Relaxed structures: Fd-3m MgAl2O4(100) on Fd-3m CoCr2O4(100)

1 cell of MgAl2O4(100) on 1 of CoCr2O4(100), with [011] along [011]; the film is strained by +3.0% and +3.0% in the plane and −3.4% along its normal. The learned potential PET-MAD placed the film on the substrate, for up to three pairs of terminations. DFT then relaxed up to 6 Å on each side of the interface, with the rest of the substrate held and the rest of the film rigid, and the same atoms of each slab alone.

The interface (18 Al, 9 Co, 18 Cr, 9 Mg and 72 O atoms), relaxed in r2SCAN+rVV10:
126
Lattice="5.8707 0 0 0 5.8707 0 0 0 50.4" pbc="T T F"
O 4.264 0.396 6.714
O 1.461 2.316 7.102
Cr 2.861 1.28 7.184
Co 5.339 0.039 8.184
Cr 1.395 2.934 8.906
O 2.88 4.177 9.036
O 2.974 1.539 9.119
O 5.774 4.269 9.129
O 5.75 1.637 9.265
Cr 4.267 2.959 9.354
Co 2.92 5.746 10.193
O 1.301 2.946 11.074
Cr 0.012 1.48 11.229
O 4.528 2.964 11.232
Cr 0.025 4.402 11.23
O 1.327 5.868 11.317
O 4.547 5.855 11.316
Co 2.854 2.935 12.268
O 0 1.339 13.216
O 0 4.532 13.216
Cr 1.468 0 13.306
Cr 4.403 0 13.306
O 2.935 1.339 13.397
O 2.935 4.532 13.397
Co 0 2.935 14.344
O 1.596 0 15.291
O 4.275 0 15.291
Cr 2.935 1.468 15.382
Cr 2.935 4.403 15.382
O 1.596 2.935 15.473
O 4.275 2.935 15.473
Co 0 0 16.42
O 2.935 1.596 17.367
O 2.935 4.275 17.367
O 0 1.596 17.548
Cr 1.468 2.935 17.458
Cr 4.403 2.935 17.458
O 0 4.275 17.548
Co 2.935 0 18.495
O 1.339 2.935 19.442
O 4.532 2.935 19.442
Cr 0 1.468 19.533
Cr 0 4.403 19.533
O 1.339 0 19.624
O 4.532 0 19.624
Co 2.936 2.936 20.57
O -0.001 1.334 21.512
O 5.87 4.538 21.512
Cr 1.468 0.001 21.6
Cr 4.4 0.001 21.606
O 2.933 1.335 21.697
O 2.933 4.537 21.697
Co 0.004 2.936 22.64
O 1.601 0.001 23.578
O 4.258 0.001 23.591
Cr 2.922 1.476 23.674
O 4.261 2.937 23.747
Cr 2.922 4.397 23.674
O 1.582 2.937 23.814
Co 0.006 0.002 24.698
O 2.907 1.65 25.655
Al 1.488 2.937 25.725
Cr 4.438 2.937 25.714
O 2.907 4.224 25.655
O 0.07 1.627 25.816
O 0.07 4.247 25.816
Mg 2.965 0.002 26.712
O 1.318 2.937 27.62
Al 0.046 1.462 27.708
O 4.658 2.937 27.686
Al 0.046 4.413 27.708
O 1.322 0.002 27.781
O 4.627 0.002 27.766
Mg 2.968 2.937 28.678
O 0.042 1.276 29.593
O 0.041 4.599 29.593
Al 1.508 0.002 29.66
Al 4.441 0.003 29.655
O 2.974 1.28 29.723
O 2.975 4.595 29.723
Mg 0.036 2.938 30.628
O 4.252 0.006 31.542
O 1.696 5.869 31.541
Al 2.974 1.47 31.607
Al 2.974 4.405 31.607
O 1.696 2.933 31.673
O 4.252 2.942 31.673
Mg 0.039 0.002 32.58
O 2.977 1.659 33.49
O 2.969 4.215 33.489
O 0.042 1.659 33.619
Al 1.507 2.936 33.555
Al 4.442 2.938 33.555
O 0.035 4.215 33.62
Mg 2.974 0.001 34.53
O 1.316 2.942 35.437
O 4.632 2.933 35.436
Al 0.038 1.47 35.502
Al 0.038 4.405 35.502
O 1.316 0.006 35.568
O 4.632 5.869 35.568
Mg 2.974 2.937 36.475
Al 1.506 0.002 37.45
O 0.034 1.28 37.384
O 0.042 4.595 37.385
Al 4.442 0.001 37.45
O 2.97 1.279 37.515
O 2.977 4.594 37.514
Mg 5.85 2.934 38.413
O 1.693 5.861 39.319
O 4.257 5.869 39.348
Al 2.954 1.476 39.38
O 1.676 3.023 39.373
Al 2.996 4.431 39.42
O 4.22 2.939 39.511
Mg 0.055 5.716 40.38
O 2.819 1.698 41.196
Al 1.429 3 41.167
O 0.158 1.595 41.353
O 2.915 4.232 41.43
Al 4.353 2.853 41.472
O 5.827 4.057 41.491
Mg 2.885 0.308 42.595
Al 0.024 1.142 43.08
O 4.301 1.716 43.185
O 1.363 0.41 43.699

The strained slab of Fd-3m MgAl2O4(100) alone (18 Al, 9 Mg and 36 O atoms), relaxed in r2SCAN+rVV10:
63
Lattice="5.8707 0 0 0 5.8707 0 0 0 32" pbc="T T F"
O 2.527 4.256 6.817
O 1.2 1.335 7.348
Al 1.792 2.922 7.436
Mg 2.643 5.785 7.905
O 4.792 2.859 9.034
Al 0.115 1.377 9.055
O 4.61 5.811 9.109
O 1.38 3.056 9.174
O 1.281 5.718 9.333
Al 5.847 4.329 9.364
Mg 3.13 2.955 10.139
O 0.035 1.247 11.017
Al 4.413 0.024 11.108
Al 1.5 5.853 11.148
O 2.973 1.286 11.18
O 2.981 4.591 11.21
O 5.827 4.576 11.156
Mg 0.039 2.878 12.117
O 4.25 0.007 13.018
O 1.694 5.87 13.017
Al 2.972 1.471 13.083
O 1.694 2.934 13.148
O 4.25 2.943 13.149
Al 2.972 4.406 13.082
Mg 0.037 0.003 14.056
O 2.975 1.66 14.966
Al 1.505 2.937 15.031
Al 4.44 2.938 15.03
O 2.967 4.216 14.965
O 0.04 1.66 15.095
O 0.033 4.216 15.095
Mg 2.972 0.002 16.006
O 1.314 2.942 16.913
O 4.63 2.934 16.912
O 1.314 0.007 17.044
Al 0.036 1.471 16.978
Al 0.036 4.406 16.978
O 4.63 5.87 17.043
Mg 2.972 2.938 17.951
Al 1.504 0.003 18.925
Al 4.44 0.002 18.926
O 0.032 1.281 18.86
O 0.04 4.596 18.861
O 2.968 1.28 18.991
O 2.975 4.595 18.99
Mg 5.848 2.935 19.888
O 4.255 0 20.824
O 1.674 3.024 20.849
O 1.691 5.862 20.795
Al 2.952 1.477 20.856
Al 2.994 4.432 20.896
O 4.218 2.94 20.987
Mg 0.053 5.717 21.856
Al 1.427 3.001 22.643
O 2.817 1.699 22.672
O 0.156 1.596 22.828
Al 4.351 2.854 22.948
O 2.913 4.233 22.906
O 5.825 4.058 22.967
Mg 2.883 0.309 24.071
Al 0.022 1.143 24.556
O 4.3 1.716 24.661
O 1.361 0.411 25.174

The interface (18 Al, 9 Co, 18 Cr, 9 Mg and 72 O atoms), relaxed in r2SCAN+rVV10:
126
Lattice="5.8707 0 0 0 5.8707 0 0 0 50.4" pbc="T T F"
O 1.274 0.943 6.789
O 4.358 5.596 6.766
Cr 2.889 0.494 7.132
Co 5.846 0.055 7.824
O 2.992 1.593 8.88
O 2.875 4.175 8.931
O 5.824 1.663 9.139
Cr 1.483 2.883 9.076
Cr 4.352 2.994 9.13
O 0.007 4.242 9.057
Co 2.94 5.802 10.063
O 1.328 2.924 11.039
Cr 5.854 1.473 11.117
O 4.535 2.963 11.064
Cr 0.02 4.411 11.099
O 1.333 0.003 11.195
O 4.54 5.866 11.199
Co 2.923 2.937 12.174
O 0 1.339 13.1
O 0 4.532 13.1
Cr 1.468 0 13.191
Cr 4.403 0 13.191
O 2.935 1.339 13.282
O 2.935 4.532 13.282
Co 0 2.935 14.229
O 1.596 0 15.176
O 4.275 0 15.176
Cr 2.935 1.468 15.267
Cr 2.935 4.403 15.267
O 1.596 2.935 15.358
O 4.275 2.935 15.358
Co 0 0 16.305
O 2.935 1.596 17.252
Cr 1.468 2.935 17.342
Cr 4.403 2.935 17.342
O 2.935 4.275 17.252
O 0 1.596 17.433
O 0 4.275 17.433
Co 2.935 0 18.38
O 1.339 2.935 19.327
O 4.532 2.935 19.327
Cr 0 1.468 19.418
Cr 0 4.403 19.418
O 1.339 0 19.509
O 4.532 0 19.509
Co 2.935 2.929 20.461
O 0.009 1.332 21.398
O 0.007 4.543 21.394
Cr 4.416 0.005 21.505
Cr 1.493 5.869 21.45
O 2.958 1.334 21.594
O 2.965 4.537 21.567
Co 5.861 2.946 22.562
O 1.67 5.84 23.386
O 1.619 2.923 23.516
Cr 2.895 4.34 23.54
O 4.251 0.007 23.556
Cr 2.877 1.496 23.575
O 4.238 2.906 23.678
Co 0.163 0.205 24.364
Cr 4.338 2.92 25.64
O 2.959 4.409 25.556
O 2.99 1.38 25.666
O 5.487 4.544 25.686
O 5.522 1.358 25.8
Al 4.118 5.779 25.87
Mg 1.301 4.338 26.615
Al 2.725 1.457 27.638
O 4.228 2.683 27.613
O 1.3 0.137 27.72
O 4.161 0.16 27.663
Al 5.713 1.413 27.663
O 1.293 2.711 27.712
Mg 4.231 4.342 28.659
O 0.017 1.424 29.538
O 2.557 1.442 29.543
Al 1.293 2.896 29.613
Al 1.302 5.828 29.606
O 0.019 4.359 29.677
O 2.57 4.36 29.681
Mg 4.222 1.425 30.575
O 1.297 3.084 31.496
O 1.288 5.639 31.494
O 4.232 3.084 31.626
Al 2.76 4.362 31.561
Al 5.696 4.362 31.56
O 4.223 5.639 31.626
Mg 1.292 1.426 32.534
O 2.949 4.358 33.443
O 5.505 4.366 33.443
Al 4.228 2.894 33.508
Al 4.226 5.829 33.508
O 2.949 1.423 33.573
O 5.505 1.43 33.573
Mg 1.291 4.362 34.483
O 4.232 0.149 35.391
O 4.224 2.704 35.39
O 1.297 0.148 35.521
Al 2.76 1.427 35.455
Al 5.695 1.427 35.456
O 1.288 2.704 35.521
Mg 4.227 4.361 36.429
O 0.014 1.423 37.338
O 2.57 1.431 37.338
Al 1.291 2.893 37.403
Al 1.292 5.829 37.403
O 0.014 4.358 37.468
O 2.57 4.365 37.468
Mg 4.225 1.486 38.366
O 1.289 3.078 39.301
Al 2.766 4.382 39.333
O 1.281 5.643 39.273
O 4.313 5.66 39.326
Al 5.721 4.34 39.374
O 4.23 3.116 39.465
Mg 1.136 1.41 40.334
Al 4.29 0.036 41.121
O 2.988 4.516 41.15
O 2.886 1.307 41.306
O 5.347 1.508 41.445
Al 4.143 2.983 41.426
O 5.522 4.42 41.383
Mg 1.598 4.45 42.548
Al 2.432 1.441 43.033
O 3.006 3.034 43.139
O 1.7 0.102 43.652
